Relaxed structures: P63/mmc WS2(0001) on Fd-3m C(110)

8 cells of WS2(0001) on 8 of C(110), with [1-540] along [3-3-2]; the film is strained by +4.3% and −1.2% in the plane and −0.2% along its normal. The learned potential PET-MAD placed the film on the substrate, for up to three pairs of terminations. DFT then relaxed up to 6 Å on each side of the interface, with the rest of the substrate held and the rest of the film rigid, and the same atoms of each slab alone.

The interface (176 C, 16 H, 64 S and 32 W atoms), relaxed in r2SCAN+rVV10:
288
Lattice="-7.5494 -3.5588 0 5.0329 -7.1176 0 0 0 51.2" pbc="T T F"
H -2.518 -9.48 6.604
H -0.001 -9.48 6.604
H -3.775 -7.426 6.605
H -1.259 -7.426 6.605
H 1.258 -7.426 6.605
H 3.774 -7.426 6.605
H -5.034 -5.921 6.604
H -2.518 -5.921 6.604
H -0.001 -5.921 6.604
H 2.515 -5.921 6.604
H -6.292 -3.867 6.605
H -3.775 -3.867 6.605
H -1.259 -3.867 6.605
H 1.258 -3.867 6.605
H -2.518 -2.362 6.604
H -0.001 -2.362 6.604
C -2.517 -8.879 7.516
C 0 -8.879 7.516
C -3.775 -8.026 7.516
C -1.258 -8.026 7.516
C 1.258 -8.026 7.516
C -5.033 -5.32 7.516
C -2.517 -5.32 7.516
C 0 -5.32 7.516
C 2.516 -5.32 7.516
C -6.291 -4.468 7.516
C -3.775 -4.468 7.516
C -1.258 -4.468 7.516
C 1.258 -4.468 7.516
C -2.517 -1.761 7.516
C 0 -1.761 7.516
C -1.258 -0.909 7.516
C -2.517 -9.791 8.744
C -3.775 -7.115 8.744
C -1.259 -7.115 8.744
C 1.258 -7.115 8.744
C 3.774 -7.115 8.744
C -5.033 -6.232 8.744
C -2.517 -6.232 8.744
C 0 -6.232 8.744
C 2.516 -6.232 8.744
C -6.292 -3.556 8.744
C -3.775 -3.556 8.744
C -1.259 -3.556 8.744
C 1.258 -3.556 8.744
C -5.033 -2.673 8.744
C -2.517 -2.673 8.744
C 0 -2.673 8.744
C -2.516 -8.898 10
C 0 -8.898 10
C -3.775 -8.008 10
C -1.259 -8.008 10
C 1.258 -8.008 10
C -5.033 -5.339 10
C -2.516 -5.339 10
C 0 -5.339 10
C 2.517 -5.339 10
C -6.292 -4.449 10
C -3.775 -4.449 10
C -1.259 -4.449 10
C 1.258 -4.449 10
C -2.516 -1.78 10
C 0 -1.78 10
C -1.259 -0.89 10
C -2.516 -9.787 11.254
C -3.775 -7.118 11.254
C -1.258 -7.118 11.254
C 1.258 -7.118 11.254
C 3.775 -7.118 11.254
C -5.033 -6.228 11.254
C -2.517 -6.228 11.254
C 0 -6.228 11.254
C 2.517 -6.228 11.254
C -6.291 -3.559 11.254
C -3.775 -3.559 11.254
C -1.258 -3.559 11.254
C 1.258 -3.559 11.254
C -5.033 -2.669 11.254
C -2.516 -2.669 11.254
C 0 -2.669 11.254
C -2.516 -8.897 12.513
C 0 -8.897 12.513
C -3.775 -8.007 12.513
C -1.258 -8.007 12.513
C 1.258 -8.007 12.513
C -5.033 -5.338 12.513
C -2.516 -5.338 12.513
C 0 -5.338 12.513
C 2.517 -5.338 12.513
C -6.291 -4.449 12.513
C -3.775 -4.449 12.513
C -1.258 -4.449 12.513
C 1.258 -4.449 12.513
C -2.516 -1.779 12.513
C 0 -1.779 12.513
C -1.258 -0.89 12.513
C -2.516 -9.787 13.771
C -3.775 -7.118 13.771
C -1.258 -7.118 13.771
C 1.258 -7.118 13.771
C 3.775 -7.118 13.771
C -5.033 -6.228 13.771
C -2.517 -6.228 13.771
C 0 -6.228 13.771
C 2.517 -6.228 13.771
C -6.291 -3.559 13.771
C -3.775 -3.559 13.771
C -1.258 -3.559 13.771
C 1.258 -3.559 13.771
C -5.033 -2.669 13.771
C -2.516 -2.669 13.771
C 0 -2.669 13.771
C -2.516 -8.897 15.029
C 0 -8.897 15.029
C -3.775 -8.007 15.029
C -1.258 -8.007 15.029
C 1.258 -8.007 15.029
C -5.033 -5.338 15.029
C -2.516 -5.338 15.029
C 0 -5.338 15.029
C 2.517 -5.338 15.029
C -6.291 -4.449 15.029
C -3.775 -4.449 15.029
C -1.258 -4.449 15.029
C 1.258 -4.449 15.029
C -2.516 -1.779 15.029
C 0 -1.779 15.029
C -1.258 -0.89 15.029
C -2.516 -9.787 16.287
C -3.775 -7.118 16.287
C -1.258 -7.118 16.287
C 1.258 -7.118 16.287
C 3.775 -7.118 16.287
C -5.033 -6.228 16.287
C -2.517 -6.228 16.287
C 0 -6.228 16.287
C 2.517 -6.228 16.287
C -6.291 -3.559 16.287
C -3.775 -3.559 16.287
C -1.258 -3.559 16.287
C 1.258 -3.559 16.287
C -5.033 -2.669 16.287
C -2.516 -2.669 16.287
C 0 -2.669 16.287
C -2.52 -8.895 17.541
C -0.002 -8.891 17.539
C -3.776 -8.008 17.543
C -1.262 -8.01 17.541
C 1.259 -8.01 17.542
C -5.036 -5.337 17.54
C -2.52 -5.335 17.541
C 0 -5.332 17.538
C 2.518 -5.336 17.541
C -6.291 -4.45 17.541
C -3.779 -4.453 17.539
C -1.261 -4.452 17.54
C 1.26 -4.451 17.541
C -2.516 -1.776 17.541
C 0.002 -1.778 17.542
C -1.256 -0.894 17.54
C -2.519 -9.823 18.834
C -3.776 -7.08 18.836
C -1.261 -7.08 18.833
C 1.254 -7.08 18.834
C 3.773 -7.086 18.834
C -5.035 -6.263 18.833
C -2.518 -6.26 18.836
C -0.004 -6.26 18.831
C 2.515 -6.265 18.834
C -6.292 -3.523 18.834
C -3.774 -3.523 18.832
C -1.26 -3.527 18.833
C 1.259 -3.526 18.835
C -5.033 -2.703 18.833
C -2.516 -2.703 18.835
C -0.001 -2.708 18.833
C -2.513 -8.794 19.895
C 0.001 -8.789 19.888
C -3.771 -8.115 19.885
C -1.259 -8.109 19.89
C 1.258 -8.109 19.893
C -5.036 -5.234 19.886
C -2.522 -5.229 19.892
C -0.004 -5.234 19.894
C 2.517 -5.233 19.891
C -6.294 -4.554 19.893
C -3.778 -4.552 19.89
C -1.259 -4.553 19.893
C 1.258 -4.558 19.891
C -2.518 -1.675 19.892
C -0.001 -1.679 19.891
C -1.26 -0.997 19.893
S 1.473 -6.608 23.138
S 0.531 -3.486 23.141
S -2.617 -2.612 23.144
S -0.41 -0.368 23.149
S -0.727 -8.84 23.164
S -3.87 -7.932 23.161
S -1.673 -5.729 23.155
S -4.815 -4.828 23.168
W -2.52 -9.262 24.706
W 2.829 -7.931 24.688
W -0.314 -7.044 24.699
W -3.462 -6.15 24.711
W 1.884 -4.815 24.692
W -1.258 -3.93 24.692
W -4.404 -3.038 24.707
W 0.939 -1.7 24.7
S 1.479 -6.608 26.238
S -1.664 -5.716 26.248
S 0.529 -3.494 26.24
S -2.607 -2.603 26.241
S -0.419 -0.379 26.245
S -0.726 -8.83 26.253
S -3.88 -7.942 26.252
S -4.821 -4.826 26.255
S -2.544 -9.237 29.362
S 2.804 -7.903 29.362
S -0.342 -7.013 29.362
S -3.487 -6.123 29.362
S 1.86 -4.789 29.362
S -1.285 -3.899 29.362
S -4.431 -3.009 29.362
S 0.917 -1.675 29.362
W -0.752 -8.803 30.91
W -3.897 -7.914 30.91
W 1.45 -6.579 30.91
W -1.695 -5.689 30.91
W -4.841 -4.8 30.91
W 0.507 -3.465 30.91
W -2.639 -2.575 30.91
W -0.437 -0.351 30.91
S -2.542 -9.238 32.459
S 2.805 -7.904 32.459
S -0.34 -7.014 32.459
S -3.486 -6.125 32.459
S 1.862 -4.79 32.459
S -1.284 -3.9 32.459
S -4.43 -3.01 32.459
S 0.918 -1.676 32.459
S -0.748 -8.805 35.563
S -3.893 -7.915 35.563
S 1.454 -6.581 35.563
S -1.691 -5.691 35.563
S -4.837 -4.802 35.563
S 0.511 -3.467 35.563
S -2.635 -2.577 35.563
S -0.433 -0.353 35.563
W -2.539 -9.239 37.111
W 2.809 -7.905 37.111
W -0.337 -7.015 37.111
W -3.483 -6.126 37.111
W 1.865 -4.791 37.111
W -1.281 -3.901 37.111
W -4.426 -3.012 37.111
W 0.921 -1.677 37.111
S -0.749 -8.804 38.659
S -3.894 -7.914 38.659
S 1.453 -6.579 38.659
S -1.692 -5.69 38.659
S -4.838 -4.8 38.659
S 0.51 -3.465 38.659
S -2.636 -2.576 38.659
S -0.434 -0.351 38.659
S -2.554 -9.223 41.726
S 2.794 -7.888 41.726
S -0.352 -6.998 41.726
S -3.498 -6.109 41.726
S 1.85 -4.774 41.726
S -1.296 -3.884 41.726
S -4.441 -2.995 41.726
S 0.906 -1.66 41.726
W -0.763 -8.79 43.274
W -3.908 -7.9 43.274
W 1.439 -6.566 43.274
W -1.706 -5.676 43.274
W -4.852 -4.787 43.274
W 0.496 -3.452 43.274
W -2.65 -2.562 43.274
W -0.448 -0.338 43.274
S -2.551 -9.226 44.823
S 2.796 -7.892 44.823
S -0.349 -7.002 44.823
S -3.495 -6.112 44.823
S 1.853 -4.778 44.823
S -1.293 -3.888 44.823
S -4.438 -2.998 44.823
S 0.909 -1.664 44.823

The strained slab of P63/mmc WS2(0001) alone (64 S and 32 W atoms), relaxed in r2SCAN+rVV10:
96
Lattice="-7.5494 -3.5588 0 5.0329 -7.1176 0 0 0 35.84" pbc="T T F"
S -0.735 -8.838 7.107
S -3.88 -7.948 7.107
S 1.467 -6.614 7.107
S -1.678 -5.724 7.107
S -4.824 -4.834 7.107
S 0.524 -3.5 7.107
S -2.622 -2.61 7.107
S -0.42 -0.386 7.107
W -2.525 -9.276 8.655
W 2.823 -7.942 8.655
W -0.323 -7.052 8.655
W -3.468 -6.162 8.655
W 1.879 -4.828 8.655
W -1.266 -3.938 8.655
W -4.412 -3.048 8.655
W 0.935 -1.714 8.655
S -0.733 -8.842 10.203
S -3.878 -7.952 10.203
S 1.469 -6.617 10.203
S -1.676 -5.728 10.203
S -4.822 -4.838 10.203
S 0.525 -3.503 10.203
S -2.62 -2.614 10.203
S -0.418 -0.389 10.203
S -2.541 -9.268 13.272
S 2.807 -7.934 13.272
S -0.339 -7.044 13.272
S -3.484 -6.155 13.272
S 1.863 -4.82 13.272
S -1.282 -3.93 13.272
S -4.428 -3.041 13.272
S 0.919 -1.706 13.272
W -0.749 -8.835 14.82
W -3.894 -7.945 14.82
W 1.453 -6.61 14.82
W -1.692 -5.721 14.82
W -4.838 -4.831 14.82
W 0.51 -3.496 14.82
W -2.636 -2.607 14.82
W -0.434 -0.382 14.82
S -2.539 -9.27 16.369
S 2.808 -7.935 16.369
S -0.337 -7.045 16.369
S -3.483 -6.156 16.369
S 1.864 -4.821 16.369
S -1.281 -3.931 16.369
S -4.427 -3.042 16.369
S 0.921 -1.707 16.369
S -0.745 -8.836 19.473
S -3.89 -7.947 19.473
S 1.457 -6.612 19.473
S -1.688 -5.723 19.473
S -4.834 -4.833 19.473
S 0.513 -3.498 19.473
S -2.632 -2.608 19.473
S -0.43 -0.384 19.473
W -2.536 -9.271 21.02
W 2.811 -7.936 21.02
W -0.334 -7.046 21.02
W -3.48 -6.157 21.02
W 1.868 -4.822 21.02
W -1.278 -3.932 21.02
W -4.423 -3.043 21.02
W 0.924 -1.708 21.02
S -0.746 -8.835 22.568
S -3.891 -7.945 22.568
S 1.456 -6.611 22.568
S -1.689 -5.721 22.568
S -4.835 -4.831 22.568
S 0.513 -3.497 22.568
S -2.633 -2.607 22.568
S -0.431 -0.383 22.568
S -2.551 -9.254 25.636
S 2.796 -7.919 25.636
S -0.349 -7.029 25.636
S -3.495 -6.14 25.636
S 1.853 -4.805 25.636
S -1.293 -3.916 25.636
S -4.438 -3.026 25.636
S 0.909 -1.691 25.636
W -0.76 -8.821 27.183
W -3.905 -7.932 27.183
W 1.442 -6.597 27.183
W -1.703 -5.707 27.183
W -4.849 -4.818 27.183
W 0.498 -3.483 27.183
W -2.647 -2.593 27.183
W -0.445 -0.369 27.183
S -2.548 -9.257 28.733
S 2.799 -7.923 28.733
S -0.346 -7.033 28.733
S -3.492 -6.143 28.733
S 1.856 -4.809 28.733
S -1.29 -3.919 28.733
S -4.436 -3.03 28.733
S 0.912 -1.695 28.733
